Relaxed structures: Pnnm CrB4(100) on Pm-3m FeCo(110)

3 cells of CrB4(100) on 4 of FeCo(110), with [001] along [001]; the film is strained by −0.6% and −2.2% in the plane and +0.6% along its normal. The learned potential PET-MAD placed the film on the substrate, for up to three pairs of terminations. DFT then relaxed up to 6 Å on each side of the interface, with the rest of the substrate held and the rest of the film rigid, and the same atoms of each slab alone.

The interface (60 B, 24 Co, 15 Cr and 24 Fe atoms), relaxed in r2SCAN+rVV10:
123
Lattice="2.8279 0 0 0 15.9972 0 0 0 35.84" pbc="T T F"
Co 1.414 0 6.769
Fe 0 2 6.769
Co 1.414 3.999 6.769
Fe 0 5.999 6.769
Co 1.414 7.999 6.769
Fe 0 9.998 6.769
Co 1.414 11.998 6.769
Fe 0 13.998 6.769
Fe 0 0 8.768
Co 1.414 2 8.768
Fe 0 3.999 8.768
Co 1.414 5.999 8.768
Fe 0 7.999 8.768
Co 1.414 9.998 8.768
Fe 0 11.998 8.768
Co 1.414 13.998 8.768
Co 1.414 0 10.768
Fe 0 2 10.768
Co 1.414 3.999 10.768
Fe 0 5.999 10.768
Co 1.414 7.999 10.768
Fe 0 9.998 10.768
Co 1.414 11.998 10.768
Fe 0 13.998 10.768
Fe 0 -0.002 12.737
Co 1.414 2.005 12.71
Fe 0 4.008 12.75
Co 1.414 6.018 12.741
Co 1.414 13.983 12.727
Fe 0 8.023 12.823
Fe 0 11.974 12.802
Co 1.414 9.995 12.855
Co 1.414 0.022 14.699
Fe 0 2.004 14.658
Co 1.414 3.986 14.723
Fe 0 5.976 14.701
Fe 0 14.025 14.677
Co 1.414 12.007 14.828
Co 1.414 7.989 14.883
Fe 0 10 14.988
Co 1.414 2.018 16.5
Co 1.414 5.796 16.578
Co 1.414 14.168 16.554
Fe 0 0.096 16.805
Fe 0 3.879 16.888
Fe 0 7.825 16.939
Fe 0 12.16 16.851
Co 1.414 9.957 17.199
B 1.414 1.1 18.319
B 1.414 6.596 18.345
B 1.414 2.898 18.438
B 0 5.552 18.371
B 1.414 11.703 18.379
B 1.414 13.396 18.381
B 0 14.383 18.372
B 1.414 8.276 18.544
B 0 10.789 18.683
B 0 0.07 18.849
B 0 9.163 19.029
B 0 3.88 19.06
Cr 0 12.567 19.725
Cr 0 1.883 19.798
Cr 0 7.223 19.772
B 0 5.239 20.536
B 0 10.597 20.567
B 0 15.989 20.646
B 0 3.597 20.873
B 0 8.899 20.907
B 0 14.281 20.865
B 1.414 6.225 21.044
B 1.414 0.957 21.13
B 1.414 11.61 21.084
B 1.414 13.295 21.329
B 1.414 2.619 21.413
B 1.414 7.896 21.42
Cr 1.414 9.89 22.127
Cr 1.414 15.226 22.135
Cr 1.414 4.552 22.153
B 1.413 1.194 22.918
B 1.413 6.526 22.918
B 1.413 11.859 22.918
B 1.416 2.866 23.241
B 1.416 8.198 23.241
B 1.416 13.53 23.241
B 0 0.199 23.44
B 0 5.532 23.44
B 0 10.864 23.44
B 0 3.859 23.762
B 0 9.192 23.762
B 0 14.524 23.762
Cr 0 1.892 24.523
Cr 0 7.224 24.523
Cr 0 12.557 24.523
B 0 5.267 25.283
B 0 10.599 25.283
B 0 15.931 25.283
B 2.828 3.591 25.606
B 2.828 8.924 25.606
B 2.828 14.256 25.606
B 1.415 0.943 25.845
B 1.415 6.275 25.845
B 1.415 11.608 25.845
B 1.415 2.605 26.082
B 1.415 7.938 26.082
B 1.415 13.27 26.082
Cr 1.413 4.544 26.863
Cr 1.413 9.876 26.863
Cr 1.413 15.208 26.863
B 1.412 1.139 27.747
B 1.412 6.471 27.747
B 1.412 11.804 27.747
B 1.413 2.859 28.098
B 1.413 8.192 28.098
B 1.413 13.524 28.098
B 2.826 0.169 28.207
B 2.826 5.502 28.207
B 2.826 10.834 28.207
B 2.827 3.807 28.379
B 2.827 9.139 28.379
B 2.827 14.472 28.379
Cr 2.828 1.885 29.224
Cr 2.828 7.217 29.224
Cr 2.828 12.55 29.224

The strained slab of Pnnm CrB4(100) alone (60 B and 15 Cr atoms), relaxed in r2SCAN+rVV10:
75
Lattice="2.8279 0 0 0 15.9972 0 0 0 24" pbc="T T F"
B 1.416 1.121 6.598
B 1.415 6.454 6.598
B 1.415 11.784 6.598
B 0.002 0.185 6.678
B 0.001 5.518 6.678
B 0 10.849 6.678
B 1.416 3.003 6.903
B 1.416 8.334 6.902
B 1.415 13.668 6.903
B 0.002 3.929 7.213
B 0.002 9.261 7.212
B 0.001 14.594 7.212
Cr 0.002 1.91 7.854
Cr 0.001 7.242 7.855
Cr 0.001 12.575 7.854
B 0.002 5.24 8.681
B 0.001 10.572 8.682
B 0.002 15.905 8.682
B 0.002 3.595 9.036
B 0.002 8.927 9.036
B 0.002 14.26 9.036
B 1.416 0.905 9.197
B 1.416 6.237 9.197
B 1.415 11.57 9.197
B 1.416 2.585 9.563
B 1.415 7.918 9.563
B 1.415 13.25 9.562
Cr 1.416 4.552 10.292
Cr 1.416 9.884 10.292
Cr 1.416 15.217 10.292
B 1.414 1.193 11.064
B 1.414 6.526 11.064
B 1.414 11.858 11.064
B 1.417 2.865 11.387
B 1.417 8.197 11.387
B 1.417 13.53 11.387
B 0.001 0.198 11.585
B 0.001 5.531 11.585
B 0.001 10.863 11.585
B 0.002 3.859 11.907
B 0.002 9.191 11.907
B 0.002 14.523 11.907
Cr 0.002 1.891 12.669
Cr 0.002 7.224 12.669
Cr 0.002 12.556 12.669
B 0.002 5.266 13.428
B 0.002 10.598 13.428
B 0.002 15.931 13.428
B 0.001 3.59 13.752
B 0.001 8.923 13.752
B 0.001 14.255 13.752
B 1.417 0.942 13.991
B 1.417 6.275 13.991
B 1.417 11.607 13.991
B 1.416 2.604 14.228
B 1.416 7.937 14.228
B 1.416 13.269 14.228
Cr 1.415 4.543 15.008
Cr 1.415 9.875 15.008
Cr 1.415 15.208 15.008
B 1.414 1.138 15.893
B 1.414 6.471 15.893
B 1.414 11.803 15.893
B 1.415 2.858 16.244
B 1.415 8.191 16.244
B 1.415 13.523 16.244
B 0 0.169 16.353
B 0 5.501 16.353
B 0 10.834 16.353
B 0.001 3.806 16.524
B 0.001 9.138 16.524
B 0.001 14.471 16.524
Cr 0.001 1.884 17.369
Cr 0.001 7.217 17.369
Cr 0.001 12.549 17.369

The interface (60 B, 24 Co, 15 Cr and 24 Fe atoms), relaxed in r2SCAN+rVV10:
123
Lattice="2.8279 0 0 0 15.9972 0 0 0 36" pbc="T T F"
Co 1.414 0 6.579
Fe 0 2 6.579
Co 1.414 3.999 6.579
Fe 0 5.999 6.579
Co 1.414 7.999 6.579
Fe 0 9.998 6.579
Co 1.414 11.998 6.579
Fe 0 13.998 6.579
Fe 0 0 8.578
Co 1.414 2 8.578
Fe 0 3.999 8.578
Co 1.414 5.999 8.578
Fe 0 7.999 8.578
Co 1.414 9.998 8.578
Fe 0 11.998 8.578
Co 1.414 13.998 8.578
Co 1.414 0 10.578
Fe 0 2 10.578
Co 1.414 3.999 10.578
Fe 0 5.999 10.578
Co 1.414 7.999 10.578
Fe 0 9.998 10.578
Co 1.414 11.998 10.578
Fe 0 13.998 10.578
Co 1.414 14.003 12.545
Fe 0 0.018 12.565
Co 1.414 2.002 12.606
Fe 0 3.996 12.572
Co 1.414 6 12.592
Fe 0 7.993 12.575
Co 1.414 9.999 12.556
Fe 0 12 12.576
Co 1.414 3.999 14.533
Fe 0 10.023 14.544
Fe 0 13.977 14.513
Co 1.414 15.978 14.538
Fe 0 6.009 14.638
Co 1.414 8.014 14.559
Co 1.414 12.005 14.563
Fe 0 1.985 14.702
Fe 0 3.979 16.442
Fe 0 8.041 16.548
Co 1.414 10.113 16.452
Co 1.414 13.858 16.453
Fe 0 15.929 16.461
Co 1.414 5.976 16.703
Fe 0 12.009 16.734
Co 1.414 1.939 16.936
B 1.414 15.194 17.836
B 1.414 3.974 17.925
B 1.414 8.845 17.95
B 0 14.009 18.122
B 0 3.01 18.439
B 0 8.142 18.589
Cr 0 10.35 18.819
Cr 0 0.029 19.04
Cr 0 5.213 18.965
B 0 12.513 19.624
B 0 1.911 19.91
B 0 14.209 19.944
B 0 7.133 19.964
B 0 3.553 20.148
B 1.414 11.519 20.09
B 0 8.811 20.186
B 1.414 0.923 20.299
B 1.414 6.182 20.294
B 1.414 4.531 20.632
B 1.414 9.857 20.61
B 1.414 15.208 20.556
Cr 1.414 13.216 21.29
Cr 1.414 2.589 21.451
Cr 1.414 7.889 21.461
B 1.414 11.258 22.066
B 1.414 0.611 22.169
B 1.414 5.926 22.169
B 1.414 14.926 22.408
B 1.414 4.269 22.491
B 1.414 9.604 22.466
B 0 12.258 22.613
B 0 1.6 22.689
B 0 6.924 22.704
B 0 3.262 22.988
B 0 8.595 22.988
B 0 13.927 22.988
Cr 0 5.231 23.747
Cr 0 10.564 23.747
Cr 0 15.896 23.747
B 2.827 1.868 24.509
B 2.827 7.2 24.509
B 2.827 12.532 24.509
B 0.002 3.539 24.832
B 0.002 8.872 24.832
B 0.002 14.204 24.832
B 1.415 0.861 25.019
B 1.415 6.194 25.019
B 1.415 11.526 25.019
B 1.415 4.536 25.371
B 1.415 9.868 25.371
B 1.415 15.201 25.371
Cr 1.414 2.565 26.063
Cr 1.414 7.897 26.063
Cr 1.414 13.23 26.063
B 1.415 0.569 26.87
B 1.415 5.901 26.87
B 1.415 11.233 26.87
B 0.002 1.576 27.342
B 1.413 4.213 27.309
B 0.002 6.908 27.342
B 1.413 9.545 27.309
B 0.002 12.24 27.342
B 1.413 14.878 27.309
B 0 3.237 27.722
B 0 8.569 27.722
B 0 13.902 27.722
Cr 2.827 5.262 28.551
Cr 2.827 10.595 28.551
Cr 2.827 15.927 28.551
B 2.823 2.025 29.065
B 2.823 7.357 29.065
B 2.823 12.69 29.065
B 1.411 1.173 29.417
B 1.411 6.506 29.417
B 1.411 11.838 29.417

The strained slab of Pnnm CrB4(100) alone (60 B and 15 Cr atoms), relaxed in r2SCAN+rVV10:
75
Lattice="2.8279 0 0 0 15.9972 0 0 0 25.6" pbc="T T F"
B 1.415 4.14 7.167
B 1.415 9.472 7.167
B 1.415 14.804 7.167
B 0.001 3.319 7.483
B 0.001 8.651 7.483
B 0.001 13.984 7.483
Cr 0.001 0.057 8.013
Cr 0.001 5.389 8.013
Cr 0.001 10.722 8.013
B 0.001 2.098 8.832
B 0.001 7.431 8.832
B 0.001 12.763 8.832
B 0.001 3.761 9.204
B 0.001 9.094 9.204
B 0.001 14.426 9.204
B 1.415 1.128 9.258
B 1.415 6.461 9.258
B 1.415 11.793 9.258
B 1.415 4.787 9.675
B 1.415 10.12 9.675
B 1.415 15.452 9.675
Cr 1.415 2.793 10.452
Cr 1.415 8.126 10.452
Cr 1.415 13.458 10.452
B 1.415 0.822 11.178
B 1.415 6.154 11.178
B 1.415 11.487 11.178
B 1.415 4.495 11.519
B 1.415 9.828 11.519
B 1.415 15.16 11.519
B 0.001 1.819 11.718
B 0.001 7.152 11.718
B 0.001 12.484 11.718
B 0.001 3.487 12.038
B 0.001 8.82 12.038
B 0.001 14.152 12.038
Cr 0.001 0.124 12.797
Cr 0.001 5.456 12.797
Cr 0.001 10.789 12.797
B 0 2.092 13.56
B 0 7.425 13.56
B 0 12.757 13.56
B 0.003 3.764 13.883
B 0.003 9.097 13.883
B 0.003 14.429 13.883
B 1.416 1.086 14.07
B 1.416 6.418 14.07
B 1.416 11.751 14.07
B 1.416 4.761 14.422
B 1.416 10.093 14.422
B 1.416 15.426 14.422
Cr 1.415 2.79 15.113
Cr 1.415 8.122 15.113
Cr 1.415 13.454 15.113
B 1.415 0.793 15.921
B 1.415 6.126 15.921
B 1.415 11.458 15.921
B 0.003 1.8 16.392
B 1.414 4.438 16.36
B 0.003 7.133 16.392
B 1.414 9.77 16.36
B 0.003 12.465 16.392
B 1.414 15.102 16.36
B 0.001 3.462 16.773
B 0.001 8.794 16.773
B 0.001 14.127 16.773
Cr 0 0.155 17.602
Cr 0 5.487 17.602
Cr 0 10.82 17.602
B 2.824 2.25 18.116
B 2.824 7.582 18.116
B 2.824 12.915 18.116
B 1.411 1.398 18.468
B 1.411 6.731 18.468
B 1.411 12.063 18.468

The interface (60 B, 24 Co, 15 Cr and 24 Fe atoms), relaxed in r2SCAN+rVV10:
123
Lattice="2.8279 0 0 0 15.9972 0 0 0 35.84" pbc="T T F"
Co 1.414 0 6.663
Fe 0 2 6.663
Co 1.414 3.999 6.663
Fe 0 5.999 6.663
Co 1.414 7.999 6.663
Fe 0 9.998 6.663
Co 1.414 11.998 6.663
Fe 0 13.998 6.663
Fe 0 0 8.662
Co 1.414 2 8.662
Fe 0 3.999 8.662
Co 1.414 5.999 8.662
Fe 0 7.999 8.662
Co 1.414 9.998 8.662
Fe 0 11.998 8.662
Co 1.414 13.998 8.662
Co 1.414 0 10.662
Fe 0 2 10.662
Co 1.414 3.999 10.662
Fe 0 5.999 10.662
Co 1.414 7.999 10.662
Fe 0 9.998 10.662
Co 1.414 11.998 10.662
Fe 0 13.998 10.662
Fe 0.03 0.004 12.623
Fe 0.024 11.997 12.627
Co 1.428 13.998 12.646
Co 1.417 2.012 12.664
Fe 2.809 3.996 12.705
Co 1.378 5.998 12.653
Fe 2.806 8.001 12.7
Co 1.412 9.989 12.658
Co 1.493 0.013 14.539
Fe 2.73 5.998 14.637
Co 1.48 11.987 14.554
Fe 0.001 2.005 14.709
Co 1.376 3.988 14.735
Co 1.368 8.007 14.726
Fe 2.819 9.995 14.683
Fe 2.819 13.995 14.695
Co 1.192 6.003 16.524
Fe 0.283 12.245 16.518
Fe 0.307 15.781 16.485
Co 1.393 10.1 16.622
Co 1.422 1.917 16.67
Fe 2.721 3.93 16.931
Fe 2.711 8.085 16.915
Co 1.86 14.049 17.417
Cr 2.269 0.57 18.453
Cr 2.334 5.966 18.461
Cr 2.257 11.282 18.462
B 2.27 2.513 19.194
B 2.327 7.824 19.285
B 2.278 13.154 19.328
B 2.329 4.194 19.388
B 2.281 9.508 19.408
B 2.266 14.846 19.462
B 0.857 1.552 19.626
B 0.914 6.871 19.718
B 0.86 12.197 19.709
B 0.862 10.483 19.926
B 0.911 5.172 19.961
B 0.86 15.848 19.985
Cr 0.881 3.247 20.795
Cr 0.888 8.578 20.822
Cr 0.858 13.91 20.851
B 0.874 1.299 21.547
B 0.888 6.638 21.584
B 0.865 11.977 21.594
B 0.885 4.958 21.824
B 0.875 10.303 21.819
B 0.868 15.631 21.841
B 2.293 2.291 22.059
B 2.299 7.631 22.084
B 2.28 12.961 22.093
B 2.296 3.962 22.379
B 2.293 9.302 22.389
B 2.282 14.631 22.404
Cr 2.289 0.592 23.159
Cr 2.289 5.924 23.159
Cr 2.289 11.257 23.159
B 2.289 2.561 23.921
B 2.289 7.893 23.921
B 2.289 13.226 23.921
B 2.292 4.232 24.244
B 2.292 9.565 24.244
B 2.292 14.897 24.244
B 0.876 1.566 24.442
B 0.876 6.898 24.442
B 0.876 12.231 24.442
B 0.876 5.226 24.764
B 0.876 10.559 24.764
B 0.876 15.891 24.764
Cr 0.875 3.259 25.527
Cr 0.875 8.592 25.527
Cr 0.875 13.924 25.527
B 0.876 1.296 26.261
B 0.876 6.628 26.261
B 0.876 11.961 26.261
B 0.874 4.946 26.614
B 0.874 10.279 26.614
B 0.874 15.611 26.614
B 2.292 2.291 26.79
B 2.292 7.624 26.79
B 2.292 12.956 26.79
B 2.29 3.939 27.164
B 2.29 9.271 27.164
B 2.29 14.604 27.164
Cr 2.288 0.606 27.944
Cr 2.288 5.939 27.944
Cr 2.288 11.271 27.944
B 2.286 2.603 28.659
B 2.286 7.935 28.659
B 2.286 13.268 28.659
B 0.873 1.681 28.93
B 0.873 7.013 28.93
B 0.873 12.346 28.93
B 2.287 4.216 29.105
B 2.287 9.548 29.105
B 2.287 14.881 29.105
B 0.874 5.138 29.198
B 0.874 10.471 29.198
B 0.874 15.803 29.198

The strained slab of Pnnm CrB4(100) alone (60 B and 15 Cr atoms), relaxed in r2SCAN+rVV10:
75
Lattice="2.8279 0 0 0 15.9972 0 0 0 24" pbc="T T F"
Cr 2.488 0.76 6.636
Cr 2.488 6.092 6.636
Cr 2.488 11.425 6.636
B 2.488 2.7 7.441
B 2.488 8.032 7.441
B 2.488 13.365 7.441
B 2.488 4.379 7.617
B 2.488 9.712 7.617
B 2.488 15.044 7.617
B 1.074 1.75 7.748
B 1.074 7.082 7.748
B 1.074 12.414 7.748
B 1.074 0.036 8.128
B 1.074 5.368 8.128
B 1.074 10.701 8.128
Cr 1.074 3.418 9.007
Cr 1.074 8.75 9.007
Cr 1.074 14.083 9.007
B 1.074 1.471 9.731
B 1.074 6.803 9.731
B 1.074 12.136 9.731
B 1.074 5.137 9.997
B 1.074 10.47 9.998
B 1.074 15.802 9.997
B 2.488 2.456 10.235
B 2.488 7.789 10.235
B 2.488 13.121 10.235
B 2.488 4.133 10.565
B 2.488 9.465 10.565
B 2.488 14.798 10.565
Cr 2.488 0.761 11.331
Cr 2.488 6.094 11.331
Cr 2.488 11.426 11.331
B 2.487 2.73 12.093
B 2.487 8.062 12.093
B 2.487 13.395 12.093
B 2.49 4.402 12.416
B 2.49 9.734 12.416
B 2.49 15.066 12.416
B 1.074 1.735 12.614
B 1.074 7.067 12.614
B 1.074 12.4 12.614
B 1.075 0.063 12.936
B 1.075 5.395 12.936
B 1.075 10.728 12.936
Cr 1.074 3.429 13.699
Cr 1.074 8.761 13.699
Cr 1.074 14.093 13.699
B 1.074 1.465 14.433
B 1.074 6.797 14.433
B 1.074 12.13 14.433
B 1.072 5.116 14.786
B 1.072 10.448 14.786
B 1.072 15.78 14.786
B 2.49 2.46 14.962
B 2.49 7.793 14.962
B 2.49 13.125 14.962
B 2.488 4.108 15.336
B 2.488 9.44 15.336
B 2.488 14.773 15.336
Cr 2.486 0.775 16.116
Cr 2.486 6.108 16.116
Cr 2.486 11.44 16.116
B 2.485 2.772 16.831
B 2.485 8.104 16.831
B 2.485 13.437 16.831
B 1.071 1.85 17.102
B 1.071 7.182 17.102
B 1.071 12.515 17.102
B 2.485 4.385 17.277
B 2.485 9.717 17.277
B 2.485 15.05 17.277
B 1.072 5.308 17.37
B 1.072 10.64 17.37
B 1.072 15.972 17.37
